Relaxed structures from a DFT study of interstitial C at the coincidence interface of Si-terminated NiSi2(111) with Si-terminated 3C-SiC(111)

They can include metastable forms and reference structures, such as a clean host or a free molecule. Learned potentials proposed many of the starting structures, and made any amorphous part.

A slab (C53Ni36Si124, net moment 8.8 μB), relaxed in r2SCAN with the first 53 atoms held:
213
Lattice="11.424 0 0 -5.712 9.8935 0 0 0 33.66" pbc="T T F"
Si -5.708 9.89 13.763
Si 3.042 0.821 14.028
Si 6.178 1.5 14.024
Si 9.194 2.215 14.028
Si 0.776 2.957 14.002
Si 3.931 3.791 14.024
Si 7.038 4.592 14.024
Si 4.911 6.846 14.028
Si -3.531 7.741 14.002
Si 2.766 9.078 14.002
Si -1.379 5.365 14.056
Si 1.758 6.009 14.056
Si -0.368 8.403 14.056
C 9.785 0.465 14.499
C 1.231 1.185 14.499
C 6.131 8.232 14.499
C -1.005 3.548 14.603
C 2.133 4.172 14.607
C -3.157 5.958 14.607
C 0.004 6.592 14.64
C 3.144 7.24 14.603
C -2.128 8.987 14.603
C 1.035 9.646 14.607
C 4.431 2.074 14.676
C 7.415 2.792 14.676
C 5.301 5.017 14.676
Si 5.716 3.294 16.214
Si -5.708 9.89 16.165
Si -1.512 3.404 16.433
Si 1.989 3.573 16.428
Si -3.604 6.382 16.428
Si 3.522 6.873 16.433
Si -1.999 9.499 16.433
Si 1.626 9.821 16.428
Si 0.004 6.592 16.542
Ni 3.898 2.085 16.847
Ni 7.672 2.324 16.847
Ni 5.577 5.473 16.847
Ni 0.246 2.234 17.307
Ni -3.891 8.561 17.307
Ni 3.656 8.981 17.307
Ni -1.802 5.4 17.468
Ni 1.938 5.625 17.468
Ni -0.126 8.751 17.468
Si 2.005 0.93 17.752
Si 5.745 1.109 17.826
Si 9.618 1.262 17.752
Si 3.809 4.361 17.826
Si 7.593 4.412 17.826
Si 5.524 7.69 17.752
Si 0.129 4.414 18.026
Si -1.945 7.572 18.026
Si 1.827 7.79 18.026
C 1.312 7.856 5.366
Si 3.098 0.755 6.462
Si 9.208 2.266 6.471
Si 0.876 3.059 6.456
Si 3.953 3.821 6.487
Si 7.033 4.56 6.517
Si 1.705 6.285 6.49
Si -3.486 7.597 6.467
Si -0.234 8.306 6.494
Si 2.482 8.976 6.49
Si 5.704 9.878 6.454
Si 6.154 1.5 6.591
Si -1.304 5.337 6.578
Si 4.823 6.845 6.575
C 9.608 0.443 6.967
C 1.32 1.268 7.038
C 2.175 4.386 6.987
C -2.11 8.853 6.973
C 4.385 2.037 7.093
C 7.471 2.786 7.107
C -0.885 3.538 7.065
C 5.278 5.066 7.107
C -3.072 5.831 7.099
C 6.174 8.114 7.062
C -0.03 6.557 7.229
C 3.12 7.331 7.214
C 0.868 9.674 7.231
Si 9.643 0.472 8.93
Si 1.318 1.272 8.94
Si -2.153 8.87 8.938
Si 4.388 2.029 9.002
Si 7.476 2.781 9.016
Si -0.883 3.548 8.975
Si 2.183 4.34 8.956
Si 5.276 5.068 9.016
Si -3.066 5.838 9.01
Si 6.169 8.115 8.969
Si -0.006 6.581 9.072
Si 3.089 7.337 9.054
Si 0.878 9.64 9.074
C -0.461 1.764 9.524
C -3.915 9.39 9.525
C 4.828 0.254 9.625
C 7.919 1.003 9.623
C 2.62 2.556 9.57
C 5.715 3.291 9.62
C 8.793 4.058 9.61
C 0.432 4.805 9.624
C 3.515 5.564 9.628
C 6.603 6.343 9.605
C -1.755 7.111 9.629
C 4.407 8.608 9.573
C 1.324 7.848 9.661
Si -0.468 1.767 11.427
Si -3.924 9.407 11.427
Si 4.828 0.257 11.521
Si 7.924 0.989 11.515
Si 2.612 2.55 11.489
Si 5.716 3.291 11.521
Si 8.79 4.054 11.515
Si 0.423 4.804 11.524
Si 3.521 5.564 11.524
Si 6.613 6.353 11.506
Si -1.752 7.125 11.527
Si 1.334 7.841 11.545
Si 4.417 8.601 11.451
C -5.698 9.891 11.926
C 3.078 0.796 12.103
C 6.155 1.51 12.127
C 9.207 2.267 12.11
C 0.828 3.023 12.092
C 3.952 3.8 12.128
C 7.04 4.564 12.125
C -1.336 5.342 12.143
C 4.862 6.826 12.109
C -3.498 7.66 12.099
C 2.68 9.091 12.107
C 1.757 6.051 12.152
C -0.415 8.381 12.152
Si 3.834 2.167 19.266
Si 7.634 2.226 19.266
Si 5.682 5.486 19.267
Si 0.052 2.201 19.525
Si -3.821 8.744 19.526
Si 3.783 8.827 19.526
Si -1.874 5.468 19.664
Si 1.916 5.527 19.664
Si -0.031 8.78 19.665
Ni 1.983 1.077 20.2
Ni 5.743 1.159 20.189
Ni 9.5 1.171 20.198
Ni 3.849 4.336 20.189
Ni 7.551 4.386 20.188
Ni 5.661 7.632 20.198
Ni 0.034 4.369 20.397
Ni -1.938 7.675 20.397
Ni 1.911 7.731 20.397
Si -5.711 9.89 20.92
Si 3.843 0.012 21.035
Si 7.625 0.057 21.031
Si 1.952 3.259 21.033
Si 9.491 3.316 21.034
Si 3.805 6.556 21.036
Si 7.562 6.568 21.031
Si 5.713 3.296 21.052
Si 0.001 6.592 21.107
Si 1.945 1.101 22.548
Si 5.728 1.136 22.55
Si 9.505 1.126 22.547
Si 7.582 4.384 22.549
Si 5.703 7.66 22.547
Si 3.842 4.366 22.55
Si 0.015 4.385 22.673
Si -1.911 7.691 22.674
Si 1.915 7.705 22.674
Ni -5.707 9.892 23.247
Ni 3.841 0.019 23.363
Ni 7.615 0.032 23.366
Ni 1.941 3.286 23.367
Ni 5.717 3.296 23.413
Ni 9.495 3.311 23.361
Ni 0.006 6.595 23.415
Ni 3.817 6.56 23.363
Ni 7.596 6.572 23.365
Si 0.001 2.192 24.094
Si -3.808 8.798 24.093
Si 3.818 8.793 24.094
Si 3.821 2.196 24.183
Si 7.617 2.207 24.182
Si -1.915 5.498 24.161
Si 1.913 5.481 24.163
Si 5.71 5.487 24.182
Si 0.014 8.805 24.162
Si 0.005 -0.001 25.658
Si 3.827 0.012 25.733
Si 7.612 0.016 25.734
Si 1.928 3.296 25.735
Si 9.508 3.301 25.732
Si 3.817 6.577 25.733
Si 7.61 6.58 25.732
Si 5.717 3.297 25.767
Si 0.005 6.594 25.767
Ni 0.003 2.192 26.367
Ni -1.906 5.495 26.441
Ni 1.912 5.49 26.443
Ni -3.807 8.798 26.366
Ni 0.008 8.799 26.442
Ni 3.818 8.795 26.367
Ni 3.815 2.196 26.471
Ni 7.621 2.2 26.471
Ni 5.715 5.495 26.471
Si 1.895 1.09 27.111
Si 9.537 1.09 27.111
Si 0.002 4.38 27.125
Si -1.912 7.703 27.124
Si 1.923 7.699 27.125
Si 5.717 7.709 27.111
Si 5.718 1.098 27.174
Si 3.812 4.394 27.175
Si 7.619 4.397 27.173

A slab (C53Ni36Si124, net moment 12.8 μB), relaxed in r2SCAN with the first 53 atoms held:
213
Lattice="11.424 0 0 -5.712 9.8935 0 0 0 33.66" pbc="T T F"
Si -5.708 9.89 13.763
Si 3.042 0.821 14.028
Si 6.178 1.5 14.024
Si 9.194 2.215 14.028
Si 0.776 2.957 14.002
Si 3.931 3.791 14.024
Si 7.038 4.592 14.024
Si 4.911 6.846 14.028
Si -3.531 7.741 14.002
Si 2.766 9.078 14.002
Si -1.379 5.365 14.056
Si 1.758 6.009 14.056
Si -0.368 8.403 14.056
C 9.785 0.465 14.499
C 1.231 1.185 14.499
C 6.131 8.232 14.499
C -1.005 3.548 14.603
C 2.133 4.172 14.607
C -3.157 5.958 14.607
C 0.004 6.592 14.64
C 3.144 7.24 14.603
C -2.128 8.987 14.603
C 1.035 9.646 14.607
C 4.431 2.074 14.676
C 7.415 2.792 14.676
C 5.301 5.017 14.676
Si 5.716 3.294 16.214
Si -5.708 9.89 16.165
Si -1.512 3.404 16.433
Si 1.989 3.573 16.428
Si -3.604 6.382 16.428
Si 3.522 6.873 16.433
Si -1.999 9.499 16.433
Si 1.626 9.821 16.428
Si 0.004 6.592 16.542
Ni 3.898 2.085 16.847
Ni 7.672 2.324 16.847
Ni 5.577 5.473 16.847
Ni 0.246 2.234 17.307
Ni -3.891 8.561 17.307
Ni 3.656 8.981 17.307
Ni -1.802 5.4 17.468
Ni 1.938 5.625 17.468
Ni -0.126 8.751 17.468
Si 2.005 0.93 17.752
Si 5.745 1.109 17.826
Si 9.618 1.262 17.752
Si 3.809 4.361 17.826
Si 7.593 4.412 17.826
Si 5.524 7.69 17.752
Si 0.129 4.414 18.026
Si -1.945 7.572 18.026
Si 1.827 7.79 18.026
Si 3.086 0.76 6.503
Si 6.155 1.518 6.519
Si 9.225 2.283 6.503
Si 0.881 3.048 6.499
Si 3.958 3.801 6.519
Si 7.034 4.562 6.519
Si -1.317 5.331 6.5
Si 1.756 6.079 6.5
Si 4.836 6.839 6.503
Si -3.505 7.604 6.499
Si -0.429 8.366 6.5
Si 2.634 9.124 6.499
Si -5.708 9.89 6.495
C 9.666 0.501 7.077
C 1.322 1.269 7.077
C 4.398 2.026 7.109
C 7.472 2.787 7.109
C -0.879 3.555 7.082
C 2.197 4.31 7.101
C 5.277 5.069 7.109
C -3.07 5.833 7.101
C 0.004 6.592 7.097
C 3.074 7.346 7.082
C 6.159 8.112 7.076
C -2.185 8.875 7.082
C 0.883 9.633 7.101
Si 9.664 0.497 8.979
Si 1.319 1.273 8.979
Si 4.395 2.027 9.013
Si 7.473 2.784 9.013
Si -0.883 3.557 8.985
Si 2.193 4.313 9.006
Si 5.278 5.071 9.013
Si -3.065 5.835 9.006
Si 0.004 6.592 9.003
Si 3.075 7.342 8.985
Si 6.164 8.112 8.979
Si -2.182 8.877 8.985
Si 0.883 9.628 9.006
C 4.84 0.248 9.614
C 7.91 1 9.608
C -0.452 1.783 9.561
C 2.631 2.54 9.608
C 5.716 3.294 9.624
C 8.791 4.059 9.614
C 0.432 4.819 9.614
C 3.516 5.575 9.614
C 6.605 6.342 9.608
C -1.746 7.107 9.614
C 1.324 7.849 9.614
C 4.396 8.602 9.561
C -3.933 9.391 9.561
Si -0.465 1.776 11.446
Si 4.409 8.594 11.446
Si -3.933 9.406 11.446
Si 4.838 0.254 11.517
Si 7.914 0.986 11.508
Si 2.618 2.544 11.508
Si 5.716 3.294 11.522
Si 8.787 4.054 11.517
Si 0.421 4.815 11.52
Si 3.522 5.574 11.516
Si 6.615 6.352 11.508
Si -1.744 7.12 11.519
Si 1.334 7.841 11.519
C -5.708 9.89 11.931
C 3.082 0.789 12.11
C 6.154 1.512 12.127
C 9.201 2.266 12.11
C 0.831 3.031 12.098
C 3.953 3.806 12.127
C 7.04 4.565 12.127
C -1.336 5.341 12.144
C 1.757 6.057 12.144
C 4.863 6.827 12.11
C -3.494 7.656 12.098
C -0.41 8.378 12.144
C 2.674 9.089 12.098
Si 3.841 2.168 19.241
Si 7.637 2.23 19.27
Si 5.686 5.484 19.27
Si 0.07 2.206 19.526
Si -3.805 8.751 19.526
Si 3.791 8.831 19.527
Si -1.864 5.47 19.673
Si 1.924 5.52 19.664
Si -0.027 8.788 19.666
Ni 2.016 1.091 20.191
Ni 5.733 1.174 20.18
Ni 9.51 1.177 20.194
Ni 3.857 4.315 20.182
Ni 7.554 4.387 20.196
Ni 5.674 7.636 20.193
Ni 0.047 4.367 20.414
Ni -1.928 7.684 20.413
Ni 1.917 7.73 20.386
Si 0.034 0.012 20.886
Si 7.613 0.069 20.995
Si 9.496 3.324 21.046
Si 3.816 6.533 20.999
Si 7.577 6.567 21.042
Si 3.855 0.017 21.069
Si 1.963 3.26 21.067
Si 5.721 3.297 21.085
Si 0.008 6.592 21.117
Si 9.515 1.145 22.534
Si 5.726 7.656 22.533
Si 1.98 1.118 22.555
Si 5.713 1.153 22.556
Si 3.851 4.342 22.557
Si 7.591 4.388 22.572
Si 0.022 4.385 22.703
Si -1.905 7.694 22.703
Si 1.901 7.695 22.657
Ni 0.063 0.03 23.175
Ni 7.581 0.057 23.295
Ni 3.821 6.513 23.292
Ni 3.85 0.013 23.418
Ni 1.941 3.293 23.424
Ni 9.499 3.317 23.372
Ni 0.006 6.592 23.426
Ni 7.604 6.572 23.375
Ni 5.732 3.303 23.466
Si 3.836 8.801 23.816
Si -3.812 8.793 24.149
Si -0.005 2.189 24.15
Si 3.828 2.199 24.245
Si 7.636 2.2 24.236
Si -1.912 5.5 24.202
Si 1.919 5.502 24.22
Si 5.715 5.505 24.235
Si 0.037 8.797 24.218
Si 0.036 0.016 25.583
Si 7.607 0.032 25.667
Si 3.826 6.561 25.663
Si 3.838 0 25.807
Si 1.924 3.309 25.809
Si 5.739 3.309 25.836
Si 9.515 3.3 25.768
Si 0.016 6.599 25.802
Si 7.614 6.586 25.769
Ni 3.832 8.799 25.929
Ni -3.844 8.794 26.449
Ni -0.019 2.16 26.45
Ni 3.825 2.2 26.528
Ni 7.661 2.165 26.55
Ni -1.9 5.498 26.458
Ni 1.938 5.545 26.525
Ni 5.705 5.546 26.548
Ni 0.071 8.792 26.522
Si 1.883 1.083 27.165
Si 5.746 1.089 27.231
Si 0.009 4.388 27.171
Si 3.819 4.42 27.23
Si 7.627 4.401 27.215
Si -1.899 7.704 27.17
Si 9.543 0.765 27.32
Si 2.228 7.875 27.335
Si 5.442 7.871 27.321
C 3.845 8.808 27.95
